Relaxed structures from a DFT study of As substituting for Si at the (112)[1-10] symmetric tilt grain boundary in C11b MoSi2

They can include metastable forms and reference structures, such as a clean host or a free molecule. Learned potentials proposed many of the starting structures, and made any amorphous part.

A periodic cell (AsMo56Si111), relaxed in r2SCAN with the first 20 atoms held:
168
Lattice="9.056 0 0 4.528 9.0347 0 0 0 28.2001" pbc="T T T"
Mo 1.132 0.516 0
Mo 5.66 0.516 0
Mo 5.66 5.033 0
Mo 10.188 5.033 0
Si 3.396 4.014 1.13
Si 7.924 4.014 1.13
Si 7.924 8.532 1.13
Si 12.452 8.532 1.13
Si 5.66 2.734 1.343
Si 10.188 2.734 1.343
Si 5.66 7.251 1.343
Si 10.188 7.251 1.343
Si 5.66 2.734 26.857
Si 10.188 2.734 26.857
Si 5.66 7.251 26.857
Si 10.188 7.251 26.857
Si 3.396 4.014 27.07
Si 7.924 4.014 27.07
Si 7.924 8.532 27.07
Si 12.452 8.532 27.07
Mo 3.396 1.692 2.201
Mo 7.924 1.692 2.201
Mo 3.396 6.209 2.201
Mo 7.924 6.209 2.201
Si 1.132 0.558 2.741
Si 5.66 0.558 2.742
Si 5.66 5.075 2.742
Si 10.188 5.075 2.742
Si 3.396 3.956 3.554
Si 7.924 3.956 3.554
Si 7.924 8.473 3.554
Si 12.451 8.473 3.554
Mo 5.66 2.821 4.09
Mo 10.188 2.821 4.089
Mo 5.66 7.337 4.089
Mo 10.188 7.338 4.09
Si 3.396 1.701 4.739
Si 7.924 1.701 4.739
Si 3.396 6.218 4.74
Si 7.924 6.218 4.74
Si 1.131 0.55 5.404
Si 5.66 0.551 5.407
Si 5.66 5.068 5.406
Si 10.188 5.068 5.407
Mo 3.395 3.954 6.087
Mo 7.923 3.954 6.087
Mo 7.924 8.471 6.086
Mo 12.451 8.471 6.086
Si 5.659 2.833 6.697
Si 10.187 2.834 6.697
Si 5.659 7.351 6.696
Si 10.187 7.35 6.697
Si 3.395 1.685 7.39
Si 7.924 1.685 7.39
Si 3.395 6.202 7.391
Si 7.923 6.202 7.391
Mo 1.131 0.566 8.002
Mo 5.659 0.567 8.011
Mo 5.659 5.082 8.01
Mo 10.187 5.083 8.011
Si 3.395 3.966 8.681
Si 7.923 3.966 8.681
Si 7.923 8.485 8.678
Si 12.452 8.485 8.678
Si 5.659 2.817 9.348
Si 5.659 7.33 9.347
Si 10.187 7.333 9.347
Si 10.187 2.819 9.354
Mo 3.39 1.697 10.013
Mo 7.927 1.697 10.013
Mo 3.398 6.216 10.008
Mo 7.92 6.216 10.008
Si 1.131 0.555 10.513
Si 5.659 0.564 10.538
Si 5.659 5.073 10.537
Si 10.187 5.078 10.541
Si 3.388 3.967 11.349
Si 7.929 3.967 11.349
Si 7.938 8.466 11.326
Si 12.435 8.467 11.327
Mo 5.659 2.836 11.888
Mo 10.187 2.828 11.898
Mo 10.187 7.34 11.893
Mo 5.659 7.357 11.892
Si 3.457 1.802 12.741
Si 7.861 1.802 12.741
Si 3.388 6.301 12.758
Si 7.93 6.301 12.758
Si 5.659 0.496 12.969
Si 5.659 5.036 12.966
Si 10.187 5.014 12.972
As 1.131 0.509 13.056
Mo 3.395 4.01 14.093
Mo 7.922 4.01 14.094
Mo 7.954 8.519 14.094
Mo 12.419 8.519 14.094
Si 5.659 0.507 15.236
Si 5.659 5.03 15.229
Si 10.187 5.025 15.233
Si 1.13 0.533 15.31
Si 3.402 1.79 15.447
Si 7.916 1.79 15.447
Si 3.392 6.304 15.445
Si 7.926 6.304 15.445
Mo 5.659 2.831 16.303
Mo 10.187 2.833 16.313
Mo 10.187 7.347 16.305
Mo 5.659 7.351 16.306
Si 3.395 3.966 16.85
Si 7.923 3.966 16.85
Si 7.926 8.479 16.855
Si 12.447 8.479 16.856
Si 1.131 0.563 17.7
Si 5.659 0.566 17.662
Si 5.659 5.082 17.659
Si 10.187 5.087 17.662
Mo 3.395 1.702 18.193
Mo 7.923 1.702 18.194
Mo 3.396 6.221 18.191
Mo 7.922 6.221 18.192
Si 5.659 2.821 18.848
Si 10.187 2.825 18.853
Si 5.659 7.332 18.853
Si 10.187 7.338 18.85
Si 3.396 3.971 19.517
Si 7.922 3.971 19.517
Si 7.924 8.488 19.519
Si 12.45 8.488 19.519
Mo 1.131 0.568 20.199
Mo 5.659 0.568 20.191
Mo 5.659 5.084 20.19
Mo 10.187 5.086 20.191
Si 3.396 1.688 20.81
Si 7.922 1.688 20.81
Si 3.395 6.205 20.808
Si 7.923 6.205 20.808
Si 5.659 2.836 21.502
Si 10.187 2.836 21.504
Si 5.659 7.352 21.504
Si 10.187 7.353 21.502
Mo 3.396 3.956 22.114
Mo 7.923 3.956 22.114
Mo 7.923 8.473 22.115
Mo 12.451 8.473 22.115
Si 1.132 0.552 22.797
Si 5.66 0.553 22.793
Si 5.66 5.07 22.793
Si 10.188 5.07 22.793
Si 3.396 1.703 23.46
Si 7.923 1.703 23.46
Si 3.396 6.22 23.46
Si 7.924 6.22 23.46
Mo 5.66 2.822 24.111
Mo 10.188 2.822 24.112
Mo 5.66 7.339 24.112
Mo 10.188 7.339 24.111
Si 3.396 3.957 24.646
Si 7.924 3.957 24.646
Si 7.924 8.474 24.646
Si 12.452 8.474 24.646
Si 1.132 0.559 25.458
Si 5.66 0.559 25.457
Si 5.66 5.076 25.457
Si 10.188 5.077 25.457
Mo 3.396 1.693 26
Mo 7.924 1.693 26
Mo 3.396 6.21 26
Mo 7.924 6.21 26

A slab (AsMo56Si111), relaxed in r2SCAN with the first 20 atoms held:
168
Lattice="9.056 0 0 4.528 9.0347 0 0 0 40.27" pbc="T T F"
Si 5.659 2.78 17.809
Si 10.187 2.78 17.809
Si 5.659 7.297 17.809
Si 10.187 7.297 17.809
Si 3.395 4.061 18.023
Si 7.923 4.061 18.023
Si 7.923 8.578 18.023
Si 12.451 8.578 18.023
Mo 1.131 0.563 19.155
Mo 5.659 0.563 19.155
Mo 5.659 5.081 19.155
Mo 10.187 5.081 19.155
Si 3.395 4.065 20.284
Si 7.923 4.065 20.284
Si 7.923 8.582 20.284
Si 12.451 8.582 20.284
Si 5.659 2.782 20.499
Si 10.187 2.782 20.499
Si 5.659 7.3 20.499
Si 10.187 7.3 20.499
Si 3.394 2.139 6.498
Si 7.922 2.139 6.498
Si 3.394 6.657 6.498
Si 7.922 6.657 6.498
Mo 5.658 2.81 7.292
Mo 10.186 2.81 7.292
Mo 5.658 7.327 7.292
Mo 10.186 7.327 7.292
Si 3.395 3.994 7.931
Si 7.923 3.994 7.931
Si 7.923 8.511 7.931
Si 12.451 8.511 7.931
Si 1.131 0.598 8.425
Si 5.659 0.598 8.425
Si 5.659 5.115 8.425
Si 10.187 5.115 8.425
Mo 3.395 1.732 9.191
Mo 7.923 1.732 9.191
Mo 3.395 6.25 9.191
Mo 7.923 6.25 9.191
Si 5.659 2.846 9.805
Si 10.187 2.846 9.805
Si 5.659 7.364 9.805
Si 10.187 7.364 9.805
Si 3.394 3.994 10.47
Si 7.923 3.994 10.47
Si 7.923 8.511 10.47
Si 12.451 8.511 10.47
Mo 1.131 0.601 11.131
Mo 5.659 0.601 11.131
Mo 5.659 5.119 11.131
Mo 10.187 5.119 11.131
Si 3.395 1.725 11.763
Si 7.923 1.725 11.763
Si 3.395 6.243 11.763
Si 7.923 6.243 11.763
Si 5.659 2.868 12.448
Si 10.187 2.868 12.448
Si 5.659 7.386 12.448
Si 10.187 7.386 12.448
Mo 3.395 3.997 13.074
Mo 7.923 3.997 13.074
Mo 7.923 8.515 13.074
Mo 12.451 8.514 13.074
Si 1.131 0.598 13.729
Si 5.658 0.598 13.729
Si 5.659 5.115 13.729
Si 10.187 5.115 13.729
Si 3.395 1.743 14.412
Si 7.923 1.743 14.412
Si 3.395 6.261 14.412
Si 7.923 6.261 14.412
Mo 5.659 2.867 15.064
Mo 10.187 2.867 15.064
Mo 5.659 7.384 15.064
Mo 10.187 7.384 15.064
Si 3.395 4.002 15.598
Si 7.923 4.002 15.598
Si 7.923 8.519 15.598
Si 12.451 8.519 15.598
Si 1.131 0.605 16.402
Si 5.659 0.605 16.402
Si 5.659 5.122 16.401
Si 10.187 5.122 16.401
Mo 3.395 1.738 16.955
Mo 7.923 1.739 16.955
Mo 3.395 6.256 16.955
Mo 7.923 6.256 16.955
Mo 3.395 1.741 21.356
Mo 7.923 1.741 21.356
Mo 3.395 6.258 21.356
Mo 7.923 6.258 21.356
Si 1.131 0.607 21.902
Si 5.659 0.607 21.902
Si 5.659 5.124 21.902
Si 10.187 5.124 21.902
Si 3.395 4.004 22.71
Si 7.923 4.004 22.71
Si 7.923 8.521 22.71
Si 12.451 8.521 22.71
Mo 5.659 2.869 23.247
Mo 10.187 2.869 23.247
Mo 5.659 7.386 23.246
Mo 10.187 7.386 23.246
Si 3.395 1.748 23.896
Si 7.923 1.748 23.896
Si 3.395 6.266 23.897
Si 7.923 6.266 23.897
Si 1.131 0.6 24.571
Si 5.659 0.6 24.572
Si 5.659 5.118 24.573
Si 10.187 5.118 24.573
Mo 3.395 4.002 25.241
Mo 7.922 4.002 25.241
Mo 7.922 8.519 25.24
Mo 12.451 8.519 25.24
Si 5.659 2.878 25.859
Si 10.186 2.879 25.86
Si 5.659 7.396 25.86
Si 10.187 7.396 25.86
Si 3.395 1.731 26.545
Si 7.922 1.731 26.545
Si 3.394 6.248 26.544
Si 7.923 6.248 26.544
Mo 1.131 0.611 27.177
Mo 5.659 0.611 27.177
Mo 5.659 5.13 27.177
Mo 10.187 5.13 27.178
Si 3.395 4.005 27.839
Si 7.923 4.005 27.839
Si 7.923 8.521 27.837
Si 12.45 8.521 27.837
Si 5.659 2.857 28.5
Si 10.187 2.86 28.503
Si 5.659 7.372 28.506
Si 10.187 7.373 28.502
Mo 3.392 1.734 29.139
Mo 7.925 1.734 29.14
Mo 3.4 6.253 29.142
Mo 7.918 6.253 29.142
Si 1.131 0.608 29.769
Si 5.659 0.609 29.785
Si 5.659 5.127 29.788
Si 10.187 5.129 29.794
Si 3.393 3.98 30.467
Si 7.925 3.98 30.467
Si 7.927 8.5 30.469
Si 12.447 8.5 30.469
Mo 5.659 2.866 31.07
Mo 10.187 2.868 31.08
Mo 5.659 7.391 31.105
Mo 10.187 7.381 31.071
Si 3.406 1.737 31.843
Si 7.911 1.737 31.843
Si 3.391 6.25 31.832
Si 7.927 6.25 31.832
Si 1.131 0.619 32.284
Si 5.659 0.612 32.324
Si 5.659 5.113 32.327
Si 10.187 5.136 32.344
Mo 3.396 3.941 32.976
Mo 7.921 3.941 32.976
Mo 7.931 8.473 32.968
Mo 12.442 8.473 32.968
Si 5.659 3.273 33.775
Si 10.186 3.302 33.792
Si 10.186 7.801 33.762
As 5.658 7.958 33.951

A slab (AsMo56Si111), relaxed in r2SCAN with the first 20 atoms held:
168
Lattice="9.056 0 0 4.528 9.0347 0 0 0 40.27" pbc="T T F"
Si 5.659 2.78 17.809
Si 10.187 2.78 17.809
Si 5.659 7.297 17.809
Si 10.187 7.297 17.809
Si 3.395 4.061 18.023
Si 7.923 4.061 18.023
Si 7.923 8.578 18.023
Si 12.451 8.578 18.023
Mo 1.131 0.563 19.155
Mo 5.659 0.563 19.155
Mo 5.659 5.081 19.155
Mo 10.187 5.081 19.155
Si 3.395 4.065 20.284
Si 7.923 4.065 20.284
Si 7.923 8.582 20.284
Si 12.451 8.582 20.284
Si 5.659 2.782 20.499
Si 10.187 2.782 20.499
Si 5.659 7.3 20.499
Si 10.187 7.3 20.499
As 0.673 0.654 5.731
Si 7.907 6.639 6.521
Si 7.858 1.831 6.594
Si 3.418 2.043 6.568
Si 3.391 6.561 6.556
Mo 5.663 2.805 7.286
Mo 10.189 2.786 7.317
Mo 10.188 7.329 7.292
Mo 5.652 7.405 7.276
Si 7.934 3.942 7.87
Si 3.366 3.992 7.904
Si 7.933 8.523 7.913
Si 12.444 8.524 7.885
Si 5.649 0.597 8.441
Si 5.676 5.115 8.376
Si 10.162 5.117 8.416
Si 1.135 0.598 8.473
Mo 3.389 1.726 9.192
Mo 7.937 1.728 9.197
Mo 3.398 6.242 9.188
Mo 7.917 6.251 9.18
Si 5.656 2.856 9.792
Si 10.192 2.851 9.832
Si 5.655 7.362 9.795
Si 10.192 7.36 9.807
Si 3.402 4.006 10.461
Si 7.917 4.008 10.452
Si 7.921 8.506 10.468
Si 12.455 8.506 10.468
Mo 1.132 0.602 11.146
Mo 5.659 0.604 11.127
Mo 5.66 5.115 11.133
Mo 10.185 5.12 11.132
Si 3.396 1.726 11.768
Si 7.922 1.723 11.772
Si 3.396 6.236 11.765
Si 7.921 6.24 11.756
Si 5.66 2.872 12.444
Si 5.659 7.385 12.445
Si 10.187 7.385 12.448
Si 10.187 2.87 12.451
Mo 3.394 3.995 13.075
Mo 7.925 3.996 13.073
Mo 7.924 8.513 13.074
Mo 12.45 8.512 13.075
Si 1.131 0.597 13.734
Si 5.659 0.598 13.728
Si 5.659 5.115 13.723
Si 10.187 5.114 13.729
Si 3.395 1.743 14.412
Si 7.923 1.744 14.412
Si 3.395 6.259 14.412
Si 7.923 6.26 14.411
Mo 5.659 2.866 15.065
Mo 10.187 2.865 15.069
Mo 5.659 7.383 15.066
Mo 10.187 7.383 15.065
Si 3.395 4.001 15.598
Si 7.923 4.001 15.597
Si 7.923 8.518 15.598
Si 12.451 8.518 15.599
Si 1.131 0.604 16.403
Si 5.659 0.605 16.401
Si 5.659 5.121 16.401
Si 10.187 5.122 16.402
Mo 3.396 1.738 16.956
Mo 7.922 1.738 16.956
Mo 3.395 6.256 16.956
Mo 7.923 6.256 16.956
Mo 3.395 1.741 21.354
Mo 7.923 1.741 21.354
Mo 3.395 6.259 21.354
Mo 7.923 6.259 21.354
Si 1.131 0.606 21.904
Si 5.659 0.606 21.903
Si 5.659 5.124 21.903
Si 10.187 5.124 21.903
Si 3.395 4.003 22.709
Si 7.923 4.003 22.709
Si 7.923 8.52 22.709
Si 12.451 8.52 22.709
Mo 5.659 2.868 23.244
Mo 10.187 2.868 23.244
Mo 5.659 7.386 23.244
Mo 10.187 7.385 23.244
Si 3.395 1.747 23.897
Si 7.923 1.747 23.897
Si 3.395 6.264 23.897
Si 7.922 6.265 23.897
Si 1.131 0.599 24.575
Si 5.659 0.599 24.573
Si 5.659 5.117 24.573
Si 10.187 5.117 24.574
Mo 3.395 4 25.237
Mo 7.922 4 25.236
Mo 7.923 8.517 25.238
Mo 12.45 8.517 25.238
Si 5.658 2.877 25.861
Si 10.186 2.877 25.859
Si 5.658 7.394 25.864
Si 10.186 7.394 25.86
Si 3.395 1.73 26.545
Si 7.922 1.73 26.545
Si 3.395 6.246 26.547
Si 7.921 6.246 26.547
Mo 1.13 0.609 27.173
Mo 5.659 0.607 27.174
Mo 5.659 5.126 27.173
Mo 10.187 5.127 27.173
Si 3.395 4.003 27.84
Si 7.922 4.003 27.84
Si 7.92 8.518 27.839
Si 12.453 8.518 27.839
Si 5.658 2.855 28.502
Si 10.186 2.852 28.492
Si 5.658 7.375 28.518
Si 10.186 7.369 28.502
Mo 3.399 1.732 29.132
Mo 7.918 1.732 29.132
Mo 3.392 6.248 29.14
Mo 7.925 6.248 29.14
Si 1.131 0.617 29.818
Si 5.659 0.604 29.789
Si 5.659 5.122 29.788
Si 10.187 5.126 29.8
Si 3.394 3.981 30.468
Si 7.923 3.981 30.468
Si 7.92 8.498 30.465
Si 12.453 8.498 30.465
Mo 5.659 2.864 31.077
Mo 10.187 2.864 31.052
Mo 5.659 7.389 31.051
Mo 10.187 7.374 31.077
Si 3.363 1.723 31.835
Si 7.953 1.723 31.835
Si 3.406 6.257 31.848
Si 7.912 6.257 31.847
Si 5.659 0.593 32.315
Si 5.658 5.135 32.336
Si 1.131 0.548 32.411
Si 10.187 5.108 32.367
Mo 3.386 3.928 32.974
Mo 7.931 3.928 32.973
Mo 7.941 8.492 32.959
Mo 12.432 8.493 32.959
Si 10.186 3.082 33.667
Si 10.186 7.753 33.742
Si 5.658 3.28 33.766
